Relaxed structures: amorphous SiO2/HfO2 with an oxide layer of 75% W and 25% Ti

Each slab has the added oxide between SiO2 below and HfO2 above. Learned potentials melted, quenched and relaxed it. DFT then relaxed only its middle, for up to 12 steps.

A slab (Hf24O118Si24Ti2W6), relaxed in r2SCAN:
174
Lattice="10.5 0 0 0 10.5 0 0 0 30" pbc="T T F"
O 8.124 0.929 5.041
O 9.106 3.44 5.242
O 7.974 6.078 5.185
O 0.269 1.223 5.313
O 7.489 8.835 5.258
O 5.513 0.102 5.354
Si 9.298 1.867 5.679
Si 7.098 10.354 5.703
O 2.879 0.58 5.853
O 4.642 2.486 5.946
Si 7.268 7.373 5.939
Si 8.251 4.642 5.964
O 5.643 7.14 5.978
O 1.047 9.253 6.118
Si 1.318 0.357 6.234
Si 4.408 0.924 6.238
O 6.774 4.021 6.163
O 4.247 4.987 6.2
O 2.831 7.26 6.297
Si 5.257 3.793 6.632
Si 4.265 6.544 6.62
Si 1.547 7.996 7.024
O 7.22 0.104 7.315
O 9.171 1.807 7.299
O 0.276 7.023 7.307
O 9.016 5.047 7.353
O 8.074 7.434 7.372
O 4.71 0.629 7.828
O 1.049 0.831 7.771
Si 9.333 6.546 7.927
O 5.75 8.758 8.131
O 5.366 3.629 8.245
O 4.401 6.579 8.242
O 2.059 8.61 8.431
Si 6.03 10.327 8.368
Si 10.263 1.562 8.452
O 0.2 3.073 8.819
O 2.837 3.448 8.805
Si 5.097 7.702 9.206
Si 4.31 3.538 9.469
O 9.495 6.53 9.499
Si 1.477 3.501 9.655
O 9.709 0.856 9.79
O 6.453 0.229 9.866
Si 2.443 8.735 9.975
O 1.244 5.031 10.078
O 4.039 8.566 10.076
O 6.118 7.131 10.344
O 4.509 2.221 10.39
O 1.985 10.189 10.465
O 4.305 4.771 10.563
O 1.816 7.529 10.849
O 1.669 2.422 10.857
Si 9.111 6.493 11.047
Si 1.386 6.055 11.311
O 8.402 7.911 11.324
Si 9.492 1.118 11.39
Si 6.654 0.136 11.478
Si 1.793 0.919 11.489
O 8.166 5.253 11.459
O 9.193 2.671 11.74
Si 6.826 7.765 11.691
O 8.212 0.275 11.857
Si 4.403 1.934 11.993
O 10.42 6.234 11.984
O 6.153 9.195 11.976
Si 3.894 4.805 12.148
O 0.344 0.692 12.185
O 5.811 1.226 12.316
O 2.358 5.303 12.344
O 3.145 0.973 12.378
O 4.176 3.337 12.763
Ti 8.689 4.063 12.754
O 4.674 5.888 13.011
O 6.9 7.014 13.123
O 7.253 3.787 13.723
O 0.718 9.084 13.904
O 9.935 4.151 14.219
Ti 5.685 6.49 14.348
O 4.542 7.83 14.993
O 5.604 2.067 15.203
O 5.794 5.016 15.431
O 9.663 7.323 15.41
W 0.505 8.553 15.494
W 6.663 3.329 15.579
O 8.347 2.619 15.748
O 7.065 7.447 15.739
O 3.608 10.382 15.678
O 0.686 2.221 16.036
W 10.099 3.684 15.98
O 2.114 7.873 15.966
W 3.859 8.844 16.329
O 0.216 10.022 16.538
O 0.612 4.925 16.607
O 8.503 5.109 16.551
W 8.288 6.855 16.814
O 5.39 8.939 17.353
O 6.389 3.401 17.483
Hf 0.268 1.161 17.759
O 9.494 7.939 17.803
O 9.652 2.923 17.889
O 2.88 8.969 18.021
O 7.211 6.928 18.378
O 9.344 0.487 18.979
Hf 6.104 8.478 19.207
O 1.23 2.267 19.288
Hf 6.11 3.597 19.361
O 4.238 7.482 19.436
O 1.203 10.197 19.352
O 4.429 2.316 19.45
O 4.423 4.813 19.451
Hf 9.89 8.934 19.458
O 8.058 4.498 19.619
O 1.077 4.811 19.616
O 1.182 7.76 19.595
Hf 9.906 3.608 19.747
O 7.83 9.317 19.748
O 4.504 9.908 19.743
W 2.819 8.73 19.835
Hf 2.824 3.492 19.925
O 6.669 1.932 20.442
O 9.547 7.246 20.71
Hf 8.103 0.556 20.875
O 6.301 7.233 20.9
Hf 1.022 0.935 20.995
Hf 4.735 0.946 20.955
O 9.738 2.087 21.045
Hf 7.946 6.005 20.987
Hf 4.528 6.12 21
Hf 0.938 6.25 21.006
O 2.784 2.019 21.319
O 2.791 7.349 21.297
O 6.192 4.736 21.421
O 2.639 9.927 21.373
O 9.908 9.987 21.425
O 2.815 4.791 21.49
O 9.806 4.873 21.493
O 6.299 10.197 21.547
O 1.035 0.685 23.103
O 4.535 0.692 23.1
O 8.035 0.693 23.102
O 1.038 5.935 23.107
O 4.535 5.944 23.105
O 8.034 5.945 23.107
O 1.037 3.41 23.298
O 4.536 3.418 23.301
O 8.039 3.419 23.295
O 1.035 8.659 23.288
O 4.536 8.666 23.302
O 8.034 8.666 23.3
Hf 2.785 4.531 23.59
Hf 6.287 4.535 23.586
Hf 9.789 4.533 23.589
Hf 2.784 9.78 23.581
Hf 6.285 9.783 23.587
Hf 9.786 9.782 23.583
Hf 1.035 1.942 24.688
Hf 4.534 1.945 24.686
Hf 8.036 1.949 24.684
Hf 1.036 7.197 24.687
Hf 4.535 7.195 24.691
Hf 8.035 7.198 24.692
O 2.784 0.65 25.054
O 6.282 0.655 25.057
O 9.784 0.652 25.055
O 2.783 3.092 25.118
O 6.288 3.095 25.11
O 9.786 3.094 25.115
O 2.788 5.902 25.061
O 6.284 5.904 25.059
O 9.786 5.904 25.06
O 2.78 8.344 25.113
O 6.286 8.346 25.119
O 9.789 8.347 25.111

A slab (Hf24O118Si24Ti2W6), relaxed in r2SCAN:
174
Lattice="10.5 0 0 0 10.5 0 0 0 30" pbc="T T F"
O 7.371 4.934 5.205
O 4.651 5.591 5.177
O 9.384 2.866 5.447
O 2.756 3.813 5.413
O 6.246 7.569 5.391
O 1.428 1.684 5.452
O 9.777 0.232 5.716
Si 6.162 5.963 5.694
O 4.251 1.66 5.879
Si 10.389 1.69 6.02
Si 8.045 3.649 6.033
Si 3.29 5.213 5.995
O 2.093 6.323 6.008
O 6.211 10.37 6.018
Si 2.782 2.344 6.101
O 6.855 2.518 6.056
O 8.3 8.687 6.165
Si 6.706 8.83 6.337
O 0.492 8.458 6.355
Si 5.757 1.38 6.492
Si 9.676 9.382 6.6
Si 1.117 7.121 7.046
O 6.214 5.723 7.299
O 8.59 4.231 7.473
O 3.717 4.89 7.526
O 10.267 6.33 7.532
O 10.495 1.789 7.652
O 2.528 2.356 7.719
O 6.161 8.542 7.834
O 5.701 1.542 8.105
O 9.468 9.701 8.171
O 0.676 4.146 8.337
Si 9.78 4.975 8.298
Si 5.046 5.304 8.331
O 2.06 7.514 8.317
Si 1.121 2.605 8.493
Si 5.237 8.251 9.128
O 5.457 3.997 9.213
O 4.867 6.655 9.236
O 3.821 9.087 9.165
Si 5.779 2.416 9.441
Si 2.293 8.584 9.508
O 1.009 9.608 9.639
Si 9.876 9.855 9.706
O 9.525 5.371 9.85
O 1.409 2.187 10.028
O 7.271 2.232 9.997
O 9.507 0.826 10.253
O 6.175 8.758 10.341
O 4.763 1.667 10.432
O 8.917 8.869 10.595
Si 8.505 1.887 10.952
O 2.345 8.049 11.056
O 9.309 3.228 11.169
Si 9.996 4.668 11.255
Si 7.472 8.505 11.276
O 1.087 4.309 11.479
Si 1.568 2.752 11.553
O 7.522 6.954 11.66
Si 4.155 1.258 11.852
O 3.396 10.321 11.862
O 3.066 2.446 12.127
Si 2.392 9.122 12.271
O 8.002 1.321 12.379
O 9.463 5.522 12.503
O 0.599 1.921 12.575
O 7.146 9.414 12.605
O 0.947 9.819 12.61
O 5.394 1.048 12.899
O 7.218 4.054 12.909
Si 6.884 0.432 13.099
W 7.628 5.703 13.103
O 5.757 6.218 13.327
Si 0.706 0.643 13.519
O 2.823 8.305 13.612
O 2.102 0.805 14.456
O 1.803 4.157 14.626
O 7.154 0.429 14.739
O 10.085 0.567 14.685
O 8 6.086 14.813
Ti 5.068 6.436 14.95
O 0.44 8.606 15.027
O 3.224 6.232 15.219
W 2.03 7.827 15.281
O 5.856 7.828 15.725
O 5.473 2.383 15.931
W 2.044 4.741 16.222
O 5.78 5.303 16.185
Hf 9.611 9.751 16.186
W 1.849 1.095 16.262
O 1.155 6.452 16.264
W 6.567 1.048 16.416
O 2.789 8.88 16.387
O 1.318 2.734 16.535
O 8.807 8.067 16.569
Hf 7.325 6.844 16.702
O 3.404 1 16.941
O 3.578 4.254 16.985
O 5.497 10.425 17.246
O 0.7 0.035 17.257
O 8.15 0.137 17.264
Hf 5.771 3.76 17.542
O 7.264 2.35 17.562
O 7.88 5.078 17.59
O 0.898 4.713 17.91
O 4.752 2.542 18.817
O 6.79 7.082 18.797
Hf 4.244 0.386 19.02
O 9.793 6.721 19.078
O 2.635 9.482 19.085
O 2.432 1.491 19.213
O 9.836 1.494 19.212
O 9.738 9.442 19.161
Ti 7.892 5.467 19.346
O 2.221 6.566 19.265
Hf 8.151 0.3 19.397
W 0.699 5.55 19.493
Hf 0.965 0.053 19.56
O 6.23 0.723 19.601
O 6.605 4.196 19.582
O 9.387 4.474 19.961
O 4.712 9.117 20.175
O 1.198 3.981 20.503
Hf 5.914 2.562 20.633
Hf 6.178 7.844 20.64
Hf 2.878 8.041 20.565
Hf 9.868 2.717 20.744
Hf 2.85 2.769 20.75
Hf 9.629 8.051 20.681
O 7.805 9.198 20.704
O 0.986 9.036 20.948
O 8.011 1.764 21.045
O 4.268 1.231 21.12
O 4.404 3.835 21.082
O 7.928 6.587 21.106
O 0.917 1.391 21.225
O 0.652 6.498 21.207
O 4.445 6.809 21.16
O 2.655 2.545 22.814
O 6.149 2.543 22.808
O 9.658 2.546 22.806
O 2.655 7.793 22.81
O 6.152 7.794 22.81
O 9.656 7.797 22.807
O 2.655 0.02 23.002
O 6.151 0.022 23.006
O 9.655 0.026 23.002
O 2.653 5.271 23.003
O 6.15 5.273 22.999
O 9.652 5.274 23
Hf 0.906 1.142 23.294
Hf 4.402 1.141 23.299
Hf 7.903 1.14 23.293
Hf 0.902 6.391 23.293
Hf 4.401 6.392 23.295
Hf 7.901 6.391 23.293
Hf 2.652 3.807 24.395
Hf 6.151 3.806 24.389
Hf 9.652 3.805 24.388
Hf 2.653 9.056 24.393
Hf 6.152 9.055 24.394
Hf 9.654 9.058 24.39
O 0.903 2.517 24.765
O 4.404 2.518 24.768
O 7.903 2.516 24.759
O 0.9 4.958 24.819
O 4.402 4.959 24.821
O 7.899 4.956 24.815
O 0.903 7.768 24.762
O 4.402 7.766 24.765
O 7.904 7.767 24.762
O 0.903 10.209 24.819
O 4.401 10.208 24.826
O 7.903 10.207 24.819

A slab (Hf24O118Si24Ti2W6), relaxed in r2SCAN:
174
Lattice="10.5 0 0 0 10.5 0 0 0 31" pbc="T T F"
O 0.847 8.879 5.496
O 0.932 1.259 5.712
O 0.265 6.257 5.823
O 2.784 7.264 5.839
Si 1.23 7.497 6.267
Si 0.783 10.255 6.347
O 1.045 3.868 6.417
O 5.348 8.243 6.449
O 8.918 4.305 6.485
O 4.71 5.647 6.576
Si 10.377 4.962 6.73
Si 4.135 7.156 6.696
Si 1.398 2.364 6.841
O 9.794 10.191 6.944
O 8.168 1.87 7.067
O 2.973 2.084 7.143
O 4.761 0.127 7.233
O 6.418 3.913 7.263
Si 7.937 3.423 7.44
O 7.31 9.97 7.448
O 2.071 10.156 7.366
Si 5.804 9.42 7.517
Si 8.584 0.428 7.691
Si 3.33 0.616 7.772
Si 5.347 4.935 7.892
O 1.03 7.616 7.896
O 0.608 2.029 8.222
O 10.328 5.417 8.292
O 3.703 7.353 8.254
O 4.253 4.157 8.801
O 5.888 6.121 8.914
O 8.192 3.64 9.014
O 5.713 8.797 9.021
Si 0.256 6.779 9.061
O 9.165 0.664 9.213
Si 4.938 7.411 9.311
O 3.46 0.611 9.38
Si 10.485 1.484 9.604
O 9.593 7.588 9.944
O 2.531 2.81 10.217
O 1.476 6.471 10.156
Si 3.867 3.714 10.318
O 1.073 0.583 10.366
Si 8.668 3.447 10.522
Si 2.54 1.232 10.559
O 10.086 2.684 10.585
O 4.174 7.289 10.667
O 5.029 2.833 11.032
O 8.907 4.906 11.12
Si 2.824 6.46 11.051
O 3.41 4.966 11.223
O 7.598 2.611 11.358
Si 9.096 8.165 11.45
O 7.621 8.956 11.52
Si 6.188 2.191 11.999
O 6.154 0.579 12.053
O 10.348 8.94 12.136
O 2.867 1.145 12.158
O 8.831 6.996 12.523
O 2.608 7.216 12.458
O 4.888 8.925 12.47
Si 6.402 9.545 12.474
Si 8.711 5.42 12.633
O 7.25 5.03 13.149
O 1.64 3.559 13.298
Si 3.669 8.193 13.291
O 6.046 2.751 13.497
O 9.891 4.822 13.56
O 0.676 0.485 13.7
W 1.963 1.837 13.693
Ti 0.687 8.914 13.789
O 2.569 9.174 13.955
O 6.866 9.299 14.063
O 8.637 1.163 14.259
Si 6.653 4.037 14.29
O 4.494 7.269 14.339
O 0.696 7.011 14.387
W 0.987 5.238 14.478
O 2.841 5.337 14.583
O 5.379 4.796 14.926
O 3.114 1.72 14.967
Si 4.245 5.893 15.14
O 10.004 9.387 15.062
O 0.608 2.304 15.202
W 9.85 0.791 15.402
O 7.775 3.777 15.38
W 6.65 9.474 15.888
O 5.761 0.506 15.983
O 0.666 4.758 16.08
O 7.579 7.711 16.576
O 5.244 8.64 16.642
O 0.985 0.339 16.699
O 4.238 6.118 16.74
O 8.164 10.185 16.674
O 9.239 1.873 16.849
Hf 1.803 2.295 17.003
O 3.253 3.584 16.996
O 6.014 2.874 17.142
Hf 7.987 3.745 17.366
O 9.012 5.52 17.557
Ti 5.087 1.39 17.729
O 2.482 8.311 17.654
O 3.251 0.888 17.754
Hf 4.765 4.381 17.965
O 6.636 5.239 18.005
Hf 4.265 7.649 18.149
W 7.928 6.881 18.153
Hf 1.794 9.98 18.327
Hf 8.406 0.719 18.544
O 6.247 0.32 18.619
O 1.084 2.389 18.848
O 10.202 10.407 18.928
O 8.188 2.579 19.006
O 6.341 7.788 18.966
O 9.057 7.969 18.962
O 4.666 2.682 19.19
O 4.126 5.864 19.291
O 4.126 9.251 19.537
O 0.526 5.826 19.643
O 8.334 5.776 20.173
O 1.462 9.288 20.242
O 8.032 10.061 20.346
Hf 6.116 9.387 20.372
Hf 1.088 2.359 20.805
Hf 9.965 9.478 20.753
W 9.917 5.799 20.936
O 2.674 1.102 20.966
O 2.609 3.759 21.049
Hf 4.297 2.301 21.117
Hf 3.578 5.502 21.198
Hf 3.17 9.095 21.323
O 2.657 7.258 21.43
O 5.312 0.52 21.474
O 0.052 0.73 21.563
O 10.455 4.088 21.551
O 5.113 4.17 21.592
O 10.236 7.56 21.572
O 5.275 8.019 21.563
O 4.021 2.38 23.221
O 9.268 2.378 23.218
O 4.016 5.872 23.223
O 9.265 5.872 23.225
O 4.019 9.371 23.224
O 9.268 9.369 23.223
O 1.294 2.374 23.418
O 6.545 2.373 23.413
O 1.291 5.873 23.426
O 6.543 5.872 23.42
O 1.294 9.371 23.421
O 6.544 9.372 23.418
Hf 0.182 0.623 23.705
Hf 5.432 0.623 23.707
Hf 0.179 4.123 23.71
Hf 5.428 4.122 23.706
Hf 0.179 7.622 23.713
Hf 5.429 7.62 23.707
Hf 2.766 2.374 24.805
Hf 8.016 2.374 24.802
Hf 2.765 5.871 24.81
Hf 8.014 5.871 24.808
Hf 2.765 9.371 24.808
Hf 8.014 9.371 24.806
O 1.619 0.624 25.231
O 4.059 0.625 25.177
O 6.869 0.625 25.231
O 9.308 0.625 25.172
O 1.616 4.121 25.237
O 4.057 4.122 25.18
O 6.866 4.121 25.231
O 9.307 4.122 25.182
O 1.616 7.625 25.241
O 4.056 7.622 25.178
O 6.866 7.623 25.234
O 9.306 7.623 25.183
